Relaxed surfaces of BaPt5Si12 (C2/m)

Miller indices refer to the conventional cell with roughly a = 6.1 Å, b = 32.6 Å, c = 6.1 Å, beta = 90.2°. A slab's termination, or an adsorbate's site, needn't be the most stable one. Unless it was free, the lattice is the bulk crystal's, which may come from another functional.

A (171) slab (8 Ba, 40 Pt and 96 Si atoms), relaxed in r2SCAN:
144
Lattice="8.6813 0 0 2.1294 22.2422 0 0 0 28.1907" pbc="T T F"
Si 7.075 2.544 7.51
Si 5.355 20.576 8.22
Si 7.737 20.629 8.253
Si 4.321 1.878 8.531
Si 0.203 1.58 8.584
Ba 2.202 19.476 8.637
Si 4.322 12.361 8.698
Si 8.704 12.361 8.701
Si 5.363 8.109 8.819
Si 7.649 8.114 8.803
Si 6.519 15.745 8.826
Si 6.453 4.528 8.94
Si 2.181 15.81 8.916
Pt 2.271 0.496 8.991
Pt 6.552 0.531 9.141
Ba 2.17 7.244 9.432
Pt 2.17 13.446 9.408
Pt 6.515 13.358 9.441
Pt 4.314 10.117 9.475
Pt 8.716 10.107 9.47
Pt 4.368 16.664 9.508
Pt 8.671 16.659 9.495
Pt 8.637 3.882 9.721
Pt 4.308 3.99 9.796
Si 6.505 21.963 9.843
Si 2.155 2.897 9.942
Si 6.518 10.904 10.028
Si 5.311 18.832 9.984
Si 7.731 18.84 9.954
Si 2.171 10.979 10.13
Si 7.733 6.2 10.236
Si 4.347 14.37 10.24
Si 5.251 6.234 10.295
Si 8.681 14.366 10.261
Si 7.6 2.068 10.837
Si 5.265 2.052 10.877
Si 9.792 21.632 10.983
Si 3.474 21.666 10.98
Si 9.653 17.607 11.444
Si 3.398 17.616 11.461
Si 0.911 4.962 11.69
Si 8.72 9.447 11.742
Si 4.317 9.462 11.746
Si 3.327 5.008 11.763
Si 2.18 12.885 11.814
Si 2.192 1.532 11.872
Si 6.538 12.866 11.863
Si 6.565 20.932 11.894
Pt 8.669 19.77 12.116
Ba 6.544 16.479 12.186
Pt 4.426 19.754 12.203
Pt 4.309 7.136 12.411
Pt 8.671 7.103 12.368
Pt 6.536 10.446 12.548
Pt 4.357 13.733 12.582
Pt 8.7 13.752 12.615
Pt 2.158 10.449 12.662
Pt 8.619 1.097 12.827
Pt 4.34 1.147 12.926
Ba 6.491 4.438 12.893
Si 6.504 8.026 13.112
Si 2.159 19.323 13.073
Si 6.475 -0.002 13.219
Si 2.142 7.992 13.175
Si 3.4 15.909 13.182
Si 9.657 15.919 13.219
Si 4.376 11.443 13.407
Si 8.661 11.459 13.446
Si 0.908 3.316 13.472
Si 3.38 3.362 13.545
Si 3.034 21.407 13.97
Si 5.401 21.46 14.011
Si 5.433 18.714 14.179
Si 7.8 18.767 14.22
Si 5.324 14.57 14.646
Si 8.725 6.473 14.745
Si 7.797 14.615 14.719
Si 4.329 6.489 14.784
Si 5.305 2.023 15.009
Si 7.73 2.012 14.972
Si 6.563 9.94 15.016
Si 2.23 17.934 14.971
Si 2.201 9.905 15.079
Si 8.675 20.85 15.118
Ba 2.214 13.494 15.297
Pt 4.364 16.784 15.265
Pt 8.767 16.835 15.363
Pt 6.546 7.482 15.528
Pt 4.348 4.199 15.609
Pt 8.686 4.179 15.576
Pt 2.168 7.486 15.643
Pt 4.396 10.796 15.779
Pt 8.716 10.828 15.822
Ba 2.16 1.452 16.004
Pt 6.409 20.42 15.988
Pt 2.166 20.404 16.074
Si 2.167 5.065 16.328
Si 6.512 16.399 16.318
Si 4.269 19.242 16.297
Si 6.525 5.047 16.377
Si 4.388 8.469 16.445
Si 8.666 8.484 16.448
Si 5.378 12.923 16.428
Si 7.794 12.969 16.501
Si 5.307 0.315 16.73
Si 7.733 0.325 16.747
Si 7.36 18.508 17.21
Si 9.723 18.541 17.208
Si 3.44 15.88 17.314
Si 9.786 15.864 17.353
Si 8.705 3.565 17.93
Si 3.454 11.697 17.896
Si 4.358 3.561 17.95
Si 9.653 11.731 17.955
Si 6.534 6.953 18.061
Si 2.187 7.028 18.163
Si 6.55 15.035 18.248
Si 3.103 21.334 18.237
Si 5.523 21.342 18.207
Si 4.33 18.211 18.348
Pt 4.397 13.942 18.394
Pt 8.749 14.05 18.469
Pt 4.336 1.268 18.683
Pt 8.715 1.273 18.696
Pt 4.391 7.815 18.716
Pt 8.67 7.825 18.721
Pt 6.535 4.486 18.783
Pt 2.19 4.573 18.75
Ba 6.535 10.688 18.759
Pt 2.153 17.4 19.05
Pt 6.434 17.436 19.199
Si 6.524 2.122 19.274
Si 2.251 13.404 19.251
Si 2.186 2.187 19.365
Si 1.056 9.818 19.388
Si 3.341 9.822 19.371
Si 4.383 5.57 19.493
Si 8.682 5.571 19.489
Si 8.502 16.352 19.606
Ba 8.632 20.698 19.554
Si 4.383 16.053 19.66
Si 3.097 19.545 19.938
Si 5.48 19.597 19.971
Si 1.63 15.388 20.68

A (17-1) slab (8 Ba, 40 Pt and 96 Si atoms), relaxed in r2SCAN:
144
Lattice="8.66 0 0 -2.124 22.2676 0 0 0 28.6598" pbc="T T F"
Si 0.957 5.704 8.218
Si 3.393 5.698 8.24
Si 3.579 20.72 8.56
Si 4.223 1.683 8.885
Si 6.566 3.153 8.903
Si 1.031 8.025 8.89
Si 3.351 8.013 8.869
Ba 6.61 19.326 8.918
Si 1.213 20.749 8.879
Si 0.015 12.313 8.973
Si 4.35 12.3 9
Si 2.212 15.723 9.124
Si 6.546 15.75 9.249
Pt 2.227 0.481 9.439
Pt 6.366 0.669 9.442
Ba 6.5 7.143 9.445
Pt 4.33 4.032 9.738
Pt 0.005 10.036 9.657
Pt 4.364 10.02 9.657
Pt 2.185 13.34 9.735
Pt 6.508 13.375 9.688
Pt -0.041 4.178 9.801
Pt 0.068 16.623 9.845
Pt 4.356 16.642 9.824
Si 2.052 2.943 9.861
Si 2.185 10.894 10.238
Si 3.442 18.843 10.237
Si -0.009 0.175 10.27
Si 1.009 18.791 10.312
Si 6.514 10.907 10.355
Si 4.357 14.34 10.539
Si 3.357 6.221 10.642
Si 0.999 6.283 10.639
Si 0.005 14.317 10.554
Si 3.331 21.331 10.958
Si 7.672 2.34 11.056
Si 5.324 2.321 11.167
Si 1.055 21.548 11.338
Si 2.125 1.494 11.779
Si -0.945 17.564 11.803
Si 5.346 17.588 11.78
Si 5.279 5.003 11.858
Si 7.674 5.038 11.883
Si -0.056 9.46 11.951
Si 4.398 9.451 11.951
Si 6.493 20.849 12.042
Si 2.173 12.838 12.148
Si 6.517 12.868 12.079
Ba 2.202 16.436 12.499
Pt 0.015 19.695 12.485
Pt 4.339 19.73 12.484
Pt -0.06 7.148 12.643
Pt 4.376 7.137 12.637
Pt 2.174 10.386 12.696
Pt -0.017 1.105 12.932
Pt 6.499 10.466 12.888
Pt 0.015 13.709 12.914
Pt 4.35 13.697 12.892
Pt 4.274 1.179 13.003
Ba 2.135 4.433 13.069
Si 4.329 22.241 13.234
Si 2.161 7.998 13.362
Si 6.487 8.002 13.468
Si 5.322 15.85 13.533
Si -0.924 15.866 13.577
Si 2.183 19.478 13.648
Si 7.672 3.316 13.651
Si 5.251 3.354 13.677
Si 0.064 11.398 13.664
Si 4.279 11.391 13.664
Si -1.152 21.515 14.221
Si 1.185 21.639 14.266
Si 5.328 18.51 14.394
Si -0.995 18.635 14.439
Si -0.087 6.484 14.996
Si 4.358 6.491 14.996
Si 3.386 14.529 14.983
Si 0.964 14.566 15.009
Si 4.33 20.672 15.012
Si 0.901 2.016 15.082
Si 3.315 2.032 15.126
Si 2.15 9.88 15.192
Si 6.475 9.884 15.298
Si 2.184 17.909 15.426
Ba 6.502 13.449 15.591
Pt -0.038 4.173 15.746
Pt 4.363 16.703 15.657
Pt -0.007 16.777 15.727
Pt 4.286 4.185 15.768
Pt 2.138 7.416 15.771
Pt 6.462 7.496 15.963
Pt 0.037 10.734 16.016
Pt 4.26 10.745 16.022
Ba 6.435 1.446 16.16
Pt 2.173 20.419 16.176
Pt 6.497 20.454 16.175
Si 6.464 5.044 16.512
Si 2.119 5.014 16.581
Si 0.019 19.301 16.618
Si 0.032 8.422 16.709
Si 4.239 8.431 16.709
Si 0.963 12.844 16.777
Si 3.358 12.88 16.802
Si 0.921 0.318 16.856
Si 3.291 0.294 16.88
Si 6.511 16.388 16.881
Si 5.458 18.601 17.322
Si 3.313 15.561 17.493
Si 0.964 15.542 17.603
Si 3.182 18.819 17.701
Si -1.023 11.599 18.02
Si 5.28 11.661 18.018
Si 4.28 3.542 18.12
Si -0.029 3.565 18.105
Si 2.123 6.975 18.305
Si 5.504 21.358 18.348
Si 6.451 6.988 18.422
Si -0.014 17.707 18.39
Si 3.071 21.307 18.423
Pt 4.281 1.24 18.836
Pt -0.091 1.259 18.815
Si 6.584 14.939 18.799
Pt 6.451 4.542 18.925
Pt 0.018 13.704 18.859
Pt 4.306 13.85 18.922
Pt 2.129 4.507 18.971
Pt -0.029 7.846 19.003
Pt 4.273 7.862 19.003
Ba 2.137 10.74 19.214
Pt 2.271 17.213 19.217
Pt 6.409 17.401 19.221
Si 2.09 2.133 19.41
Si 6.424 2.159 19.536
Si -0.039 5.569 19.687
Si 4.287 5.582 19.66
Ba -0.097 20.823 19.742
Si 5.285 9.869 19.791
Si 7.605 9.857 19.769
Si 2.07 14.729 19.757
Si 4.413 16.199 19.774
Si 5.3 19.401 19.781
Si 2.934 19.429 20.1
Si -0.981 12.178 20.441
Si 5.243 12.184 20.419

A (041) slab (6 Ba, 30 Pt and 72 Si atoms), relaxed in r2SCAN with the first 45 atoms held:
108
Lattice="6.1394 0 0 -3.0396 20.3714 0 0 0 30.4783" pbc="T T F"
Si 1.488 5.765 12.361
Si 4.582 5.766 12.359
Pt -0.038 3.809 12.792
Ba 3.04 8.901 12.791
Si 0.822 12.655 12.784
Si 2.203 15.335 12.8
Ba -0.015 19.089 12.793
Si 1.482 1.853 13.225
Si 4.576 1.853 13.223
Si 3.061 17.927 13.593
Pt -0.023 15.225 13.718
Pt 3.055 20.365 13.753
Si 3.88 11.896 14.018
Si -0.023 8.454 14.13
Si 3.891 14.374 14.077
Pt 3.032 5.775 14.271
Pt -0.03 10.957 14.337
Si 1.482 3.935 14.792
Si 4.576 3.937 14.791
Si -1.364 16.903 14.974
Si 1.319 16.898 14.981
Si 0.81 13.399 15.148
Pt 3.025 1.969 15.239
Si 2.199 10.91 15.329
Si 1.69 7.411 15.496
Si 4.374 7.406 15.503
Si 1.473 0 15.686
Si 4.567 0.002 15.685
Pt 3.04 13.353 16.14
Pt -0.023 18.534 16.207
Si 3.033 15.855 16.347
Si -0.882 9.935 16.4
Si -0.871 12.413 16.459
Pt -0.045 3.944 16.724
Pt 3.032 9.084 16.76
Si -0.052 6.382 16.884
Si 1.473 2.085 17.254
Si 4.567 2.085 17.252
Pt 6.087 0.129 17.685
Ba 3.025 5.22 17.684
Si 0.807 8.974 17.677
Si 2.188 11.654 17.693
Ba -0.03 15.409 17.686
Si -1.572 18.543 18.119
Si 1.522 18.544 18.116
Ba 3.043 2.317 7.744
Si 2.114 19.412 8.032
Si 1.699 5.394 8.505
Si 4.36 5.4 8.499
Si -0.038 1.285 8.609
Pt -0.048 3.711 8.777
Si -2.262 18.084 9.081
Pt -0.016 18.987 9.051
Si -2.134 15.69 9.176
Si -0.006 12.389 9.43
Pt 3.035 9.218 9.743
Pt 0.027 14.753 9.661
Si 1.587 7.306 9.935
Si 4.493 7.314 9.92
Si 1.597 0.279 10.041
Si 4.478 0.261 10.125
Si 0.84 17.06 10.146
Si 2.295 14.628 10.337
Si 1.716 11.103 10.518
Si 4.372 11.112 10.512
Pt 3.033 5.163 10.643
Si 1.309 3.488 10.749
Si 4.756 3.504 10.764
Pt 3.025 1.841 11.282
Pt 3.049 17.086 11.272
Si -0.879 13.605 11.534
Si 3.051 19.539 11.464
Si -0.85 16.196 11.551
Pt -0.036 7.584 11.785
Si -0.041 10.083 11.919
Pt 3.04 12.778 11.858
Si 3.045 14.214 18.55
Pt -0.031 11.513 18.606
Pt 3.044 16.693 18.644
Si 3.856 8.115 18.926
Si -0.045 4.804 18.992
Si 3.88 10.74 18.974
Pt 3.024 2.111 19.176
Pt -0.04 7.24 19.202
Si 1.485 0.303 19.683
Si 4.558 0.327 19.701
Pt -0.019 18.721 19.939
Si -1.387 13.171 19.957
Si 1.304 13.172 19.953
Si 0.72 9.677 20.145
Si 1.592 3.729 20.295
Si 2.167 7.253 20.323
Si 4.431 3.702 20.354
Si -1.615 16.781 20.644
Si 1.553 16.79 20.646
Pt 2.99 9.551 20.82
Pt -0.025 14.977 20.818
Si 3.015 11.912 21.082
Si -0.989 8.627 21.31
Pt 3.049 5.345 21.423
Si -0.846 6.239 21.41
Pt -0.036 0.31 21.596
Si -0.05 2.688 21.731
Si -1.22 19.179 22.088
Si 1.183 19.182 22.079
Pt 3.049 17.795 22.223
Si 0.929 4.923 22.444
Ba 2.994 1.961 22.811

A (130) slab (8 Ba, 40 Pt and 96 Si atoms), relaxed in r2SCAN:
144
Lattice="12.2456 0 0 -0.0226 18.7042 0 0 0 26.4874" pbc="T T F"
Si 7.128 14.848 8.248
Si 0.996 14.846 8.29
Ba 6.166 9.821 8.393
Ba 12.194 9.82 8.473
Si 3.029 18.23 8.521
Si 9.165 18.211 8.529
Pt 2.988 5.471 8.575
Pt 3.096 15.809 8.733
Pt 9.23 15.805 8.725
Si 4.955 6.701 8.797
Si 7.459 6.532 8.858
Si 2.256 12.923 9.024
Si 8.42 12.912 9.017
Si 10.867 6.543 9.149
Si 1.071 6.676 9.133
Pt 6.102 2.446 9.352
Pt 3.02 8.194 9.422
Si 5.385 15.914 9.383
Si 11.503 15.907 9.408
Pt 12.159 2.544 9.515
Pt 9.133 8.164 9.471
Si 3.025 10.584 9.475
Si 9.165 10.574 9.541
Si 7.61 4.271 9.708
Si 4.533 4.176 9.848
Si 7.443 0.548 9.934
Si 1.324 0.61 9.933
Si 4.735 0.547 9.97
Si 10.845 0.567 9.984
Si 1.594 4.156 9.958
Si 10.631 4.316 9.952
Pt 0.063 13.351 10.118
Pt 6.178 13.391 10.057
Si 3.845 14.094 10.403
Si 9.972 14.087 10.419
Si 2.247 17.016 10.547
Si 8.37 16.974 10.565
Pt 6.024 5.953 10.944
Si 4.732 11.571 10.909
Si 7.465 11.545 11.023
Si 10.881 11.545 10.984
Si 1.364 11.486 11.081
Pt 6.068 17.482 11.18
Pt 12.196 17.494 11.183
Pt -0.006 6.072 11.342
Si 7.536 7.917 11.285
Si 4.598 7.969 11.259
Si 1.58 8.004 11.36
Si 10.604 8.013 11.373
Si 3.021 1.352 11.536
Si 9.109 1.389 11.529
Si 0.873 15.087 11.574
Si 6.981 15.079 11.567
Pt 9.033 3.865 11.786
Pt 3.078 3.799 11.866
Pt 6.077 9.776 11.853
Pt 12.222 9.721 12.049
Si 9.94 17.579 12.136
Si 3.817 17.511 12.155
Si 3.083 12.367 12.524
Si 9.159 12.412 12.464
Ba 6.051 2.399 12.579
Ba 12.177 2.393 12.612
Pt 3.055 14.784 12.638
Pt 9.17 14.823 12.632
Si 7.593 5.613 12.735
Si 1.797 5.571 12.797
Si 4.534 5.572 12.776
Si 10.378 5.578 12.756
Si 11.384 15.758 13.046
Si 5.267 15.738 13.06
Pt 3.137 7.558 13.234
Pt 9.033 7.555 13.253
Si 0.764 18.06 13.441
Si 6.881 18.08 13.428
Si 1.792 9.536 13.731
Si 7.636 9.541 13.712
Si 10.373 9.543 13.691
Pt 9.115 0.33 13.85
Si 4.577 9.501 13.752
Pt 3 0.291 13.855
Ba -0.006 12.721 13.875
Ba 6.119 12.715 13.908
Si 3.011 2.702 14.023
Si 9.087 2.747 13.963
Si 8.331 16.307 14.333
Pt 12.194 5.392 14.438
Si 2.208 16.239 14.352
Pt 6.093 5.337 14.635
Pt 9.092 11.314 14.622
Pt 3.137 11.249 14.702
Si 5.189 0.035 14.92
Si 11.297 0.027 14.914
Si 3.061 13.724 14.958
Si 9.149 13.761 14.952
Si 1.566 7.101 15.115
Si 10.591 7.11 15.127
Pt 12.176 9.042 15.146
Si 7.572 7.144 15.228
Si 4.634 7.197 15.202
Pt 6.08 16.336 15.308
Pt 12.197 16.324 15.304
Si 10.807 3.628 15.406
Si 1.29 3.569 15.503
Si 4.705 3.569 15.465
Pt 6.147 9.161 15.544
Si 7.438 3.543 15.578
Si 3.778 16.844 15.923
Si 9.901 16.802 15.94
Si 2.198 1.026 16.068
Si 8.325 1.019 16.084
Pt 5.993 1.723 16.43
Pt 12.107 1.763 16.369
Si 1.539 10.798 16.535
Si 10.576 10.957 16.529
Si 1.325 14.547 16.503
Si 7.435 14.566 16.517
Si 7.637 10.938 16.639
Si 10.846 14.504 16.554
Si 4.727 14.566 16.554
Si 4.56 10.843 16.78
Si 3.005 4.54 16.946
Si 9.145 4.53 17.013
Pt 3.037 6.95 17.017
Pt 0.011 12.569 16.973
Pt 9.151 6.919 17.065
Pt 6.068 12.668 17.135
Si 0.644 17.911 17.08
Si 6.763 17.904 17.104
Si 1.303 8.571 17.338
Si 11.099 8.438 17.355
Si 3.75 2.202 17.47
Si 9.914 2.191 17.463
Si 4.711 8.581 17.629
Si 7.215 8.413 17.69
Pt 2.918 18.013 17.762
Pt 9.052 18.009 17.755
Pt 9.182 9.643 17.913
Ba 12.221 5.293 18.015
Si 2.982 15.607 17.959
Si 9.119 15.587 17.967
Ba 6.004 5.293 18.095
Si 5.042 0.266 18.239
Si 11.174 0.268 18.198

A (010) slab (4 Ba, 20 Pt and 48 Si atoms), relaxed in r2SCAN with the first 26 atoms held:
72
Lattice="6.1228 0 0 -0.0302 12.2787 0 0 0 29.996" pbc="T T F"
Pt 3.061 0 12.416
Pt -0.008 3.07 12.416
Pt 3.046 6.139 12.416
Pt -0.023 9.209 12.416
Si 1.537 1.522 13.72
Si 4.58 1.524 13.719
Si 1.528 4.616 13.719
Si 4.571 4.618 13.72
Si 1.522 7.661 13.72
Si 4.565 7.663 13.719
Si 1.512 10.755 13.719
Si 4.556 10.757 13.72
Pt 0 0 14.887
Pt 3.054 3.07 14.876
Pt -0.015 6.139 14.887
Pt 3.039 9.209 14.876
Ba -0.008 3.07 16.484
Ba -0.023 9.209 16.484
Si 1.338 0.01 16.932
Si 3.053 1.728 16.92
Si 3.055 4.411 16.92
Si 1.323 6.149 16.932
Si 4.769 6.129 16.932
Si 3.038 7.867 16.92
Si 3.04 10.551 16.92
Si 4.754 12.269 16.932
Si 3.052 4.19 7.779
Si 3.04 8.089 7.779
Si 4.862 0.002 7.888
Si 3.055 1.703 7.914
Si 3.038 10.576 7.914
Si 1.231 12.277 7.888
Ba 6.114 3.133 8.207
Ba -0.021 9.145 8.207
Si 1.814 6.137 8.399
Si 4.279 6.142 8.399
Pt 0 0 9.973
Pt 3.054 3.024 9.976
Pt -0.015 6.139 9.983
Pt 3.038 9.255 9.976
Si 1.514 1.528 11.117
Si 4.603 1.528 11.111
Si 1.539 4.589 11.117
Si 4.561 4.588 11.123
Si 1.532 7.69 11.123
Si 4.554 7.69 11.117
Si 1.49 10.751 11.111
Si 4.578 10.75 11.117
Pt 0 0 19.039
Pt 3.054 3.07 19.033
Pt -0.015 6.139 19.039
Pt 3.039 9.209 19.033
Si 3.876 0.832 19.384
Si 2.232 5.308 19.384
Si 3.86 6.971 19.384
Si 2.217 11.447 19.384
Si 0.806 2.229 19.514
Si 5.302 3.91 19.514
Si 0.79 8.369 19.514
Si 5.287 10.049 19.514
Pt 3.061 0 21.611
Si 5.315 0.818 21.616
Si 2.258 2.238 21.609
Si 3.85 3.901 21.609
Si 0.793 5.321 21.614
Pt 3.046 6.139 21.611
Si 5.3 6.957 21.614
Si 2.243 8.378 21.609
Si 3.835 10.04 21.609
Si 0.778 11.461 21.616
Pt -0.008 3.07 21.682
Pt -0.022 9.209 21.682

A (131) slab (6 Ba, 30 Pt and 72 Si atoms), relaxed in r2SCAN with the first 42 atoms held:
108
Lattice="8.6813 0 0 2.1528 17.5278 0 0 0 27.8674" pbc="T T F"
Si 6.575 4.118 11.924
Si 2.192 13.127 11.922
Si 6.537 13.117 11.947
Ba 2.2 7.331 11.955
Si 3.202 1.878 12.098
Si 5.55 1.869 12.119
Si 3.416 16.447 12.239
Si 9.644 16.46 12.24
Pt 4.364 14.197 12.363
Pt 8.705 14.207 12.367
Si 5.315 6.466 12.914
Si 7.768 6.476 12.923
Pt 4.376 4.139 13.013
Pt 8.716 4.177 13.028
Si 4.387 9.898 12.981
Si 8.694 9.899 12.977
Si 8.752 1.317 13.138
Pt 2.2 11.11 13.463
Pt 6.54 11.11 13.463
Si 2.176 3.374 13.787
Pt 2.211 0.515 13.897
Pt 6.552 0.552 13.912
Si 4.387 12.32 13.948
Si 8.694 12.322 13.944
Si 5.312 15.743 14.002
Si 7.766 15.753 14.011
Pt 4.376 8.012 14.558
Pt 8.716 8.023 14.562
Si 0.983 5.773 14.686
Si 3.437 5.76 14.685
Si 5.378 2.822 14.806
Si 7.726 2.814 14.827
Si 4.352 0.574 15.001
Si 2.208 9.092 15.003
Si 6.544 9.102 14.978
Ba 2.2 14.888 14.97
Si 2.247 2.513 15.946
Si 6.544 11.523 15.944
Ba 6.552 5.727 15.977
Si 2.208 11.513 15.969
Si 1.221 0.265 16.141
Si 7.554 0.273 16.12
Ba 6.542 9.105 7.903
Si 6.538 14.733 8.056
Si 3.171 0.501 8.255
Si 5.555 0.47 8.289
Si 2.193 6.037 8.309
Si 2.19 14.839 8.254
Pt 4.407 15.811 8.456
Pt 8.661 15.809 8.457
Si 8.558 3.246 8.682
Si 4.412 3.065 8.847
Si 3.494 7.976 8.888
Si 9.587 8 8.887
Pt 4.367 5.613 9.123
Si 4.362 11.563 9.137
Si 8.724 11.568 9.137
Pt 8.703 5.692 9.173
Pt 2.207 12.741 9.48
Pt 6.538 12.712 9.476
Si 6.526 4.679 9.641
Pt 6.5 2.092 9.833
Pt 2.29 2.054 9.926
Si 4.365 13.941 9.963
Si 8.717 13.937 9.967
Si 3.398 17.347 9.977
Si 9.655 17.349 9.99
Pt 4.343 9.578 10.535
Pt 8.721 9.589 10.541
Si 5.316 7.305 10.625
Si 7.727 7.343 10.654
Si 0.993 4.248 10.796
Si 3.332 4.265 10.796
Si 8.709 1.939 10.857
Si 6.527 10.645 11.012
Si 2.193 10.694 10.971
Ba 6.533 16.544 11.078
Si 5.329 14.854 16.254
Si 7.774 14.875 16.271
Pt 4.365 12.629 16.402
Pt 8.738 12.636 16.409
Si 1.004 4.79 16.93
Si 3.372 4.867 16.946
Si 4.394 8.321 16.944
Pt 8.696 2.444 16.996
Pt 4.35 2.611 17.048
Si 8.74 8.247 16.975
Si 6.57 17.103 17.128
Pt 2.21 9.479 17.467
Pt 6.581 9.5 17.476
Si 4.378 10.678 17.796
Si 8.751 10.664 17.773
Pt 4.352 16.493 17.836
Pt 8.772 16.493 17.886
Si 3.428 14.299 17.962
Si 9.694 14.294 17.959
Si 6.579 2.797 18.288
Pt 8.705 6.355 18.511
Pt 4.394 6.482 18.491
Si 2.225 17.453 18.569
Si 3.143 1.139 18.719
Si 2.166 7.433 18.739
Si 6.573 7.493 18.84
Si 5.481 0.871 19.013
Si 4.793 4.239 18.959
Ba 6.547 13.195 18.996
Si 8.444 4.065 19.116
Si 0.919 1.984 19.368

A (061) slab (6 Ba, 30 Pt and 72 Si atoms), relaxed in r2SCAN with the first 41 atoms held:
108
Lattice="6.1394 0 0 -3.0246 24.5446 0 0 0 27.967" pbc="T T F"
Si -1.537 24.161 11.801
Si 1.557 24.163 11.8
Pt 0.008 22.256 11.945
Si -0.008 8.21 11.961
Si 2.218 15.218 12.03
Si 3.895 11.605 12.538
Pt -0.015 10.621 12.664
Ba 0 18.898 12.772
Pt -0.008 14.928 12.907
Si 1.706 6.916 13.092
Si 4.389 6.909 13.098
Si 3.907 14.022 13.09
Si 3.076 17.6 13.324
Pt -0.03 3.273 13.604
Si 2.214 10.378 13.626
Si 1.488 1.346 13.753
Si 4.582 1.347 13.751
Si -1.542 21.884 13.82
Si 1.552 21.885 13.818
Pt 3.077 23.888 13.785
Si 0.825 12.853 13.945
Pt 3.07 19.958 13.967
Si -0.037 5.631 14.247
Si -0.867 9.209 14.481
Si -1.349 16.322 14.473
Si 1.334 16.315 14.479
Pt 3.047 8.303 14.664
Ba 3.04 4.332 14.799
Pt 3.055 12.61 14.907
Si -0.856 11.625 15.033
Si 0.822 8.013 15.541
Pt 3.032 0.975 15.626
Si 3.048 15.021 15.61
Pt 0 21.597 15.816
Si -1.542 23.613 15.771
Si 1.552 23.615 15.77
Si -1.552 19.579 15.862
Si 1.542 19.581 15.862
Si -0.023 3.628 16.022
Pt -0.008 17.674 16.006
Si 2.203 10.636 16.091
Si -0.008 12.969 8.09
Si 2.146 20.177 8.223
Si 4.031 16.284 8.547
Ba 0.041 23.2 8.451
Pt 0.04 15.251 8.834
Si 1.748 11.585 9.05
Si 4.335 11.596 9.004
Si -2.226 18.656 8.951
Pt 0.004 19.553 9.098
Si 3.086 22.266 9.314
Si 2.306 15.046 9.477
Si 1.781 1.653 9.705
Si 4.287 1.654 9.699
Pt -0.034 3.348 9.819
Pt -0.026 7.544 9.782
Si 0.853 17.433 9.769
Pt 6.1 0.062 9.924
Si 1.264 5.494 9.889
Si 4.819 5.496 9.895
Si -0.031 10.026 9.968
Si -0.852 13.714 10.375
Ba 3.045 8.8 10.491
Si 1.448 20.931 10.525
Si -1.409 20.963 10.451
Pt 3.045 12.941 10.657
Pt 3.07 17.224 10.878
Si -0.823 16.3 10.972
Si 0.811 12.598 11.501
Pt 3.041 5.489 11.615
Si 3.07 19.583 11.56
Si 1.472 3.57 11.722
Si 4.601 3.571 11.723
Pt 3.038 1.687 11.863
Si 3.862 6.919 16.602
Pt -0.028 6.005 16.691
Ba -0.015 14.257 16.691
Pt -0.018 10.358 16.975
Si 1.618 2.3 17.072
Si 4.428 2.266 17.147
Si 3.912 9.456 17.114
Si 3.063 13.025 17.425
Pt 3.08 23.192 17.603
Pt 3.06 19.163 17.727
Si 2.178 5.811 17.822
Si -1.622 21.268 17.844
Si 1.619 21.284 17.838
Si -1.49 17.326 17.872
Si 1.482 17.324 17.867
Pt 3.064 15.441 17.999
Si 0.723 8.23 18.096
Si -0.043 0.983 18.262
Pt 3.029 3.697 18.493
Si 5.264 4.584 18.634
Si -1.347 11.756 18.623
Si 1.302 11.764 18.612
Pt 2.992 7.992 18.735
Si 5.148 6.953 19.015
Ba -0.01 24.15 19.004
Si 0.88 3.038 19.342
Si 3.031 10.277 19.4
Pt 0.009 20.577 19.484
Pt -0.015 13.469 19.717
Si 1.349 15.446 19.723
Si -1.363 15.452 19.722
Pt -0.005 17.534 19.828
Si -1.866 19.17 19.93
Si 1.869 19.158 19.949
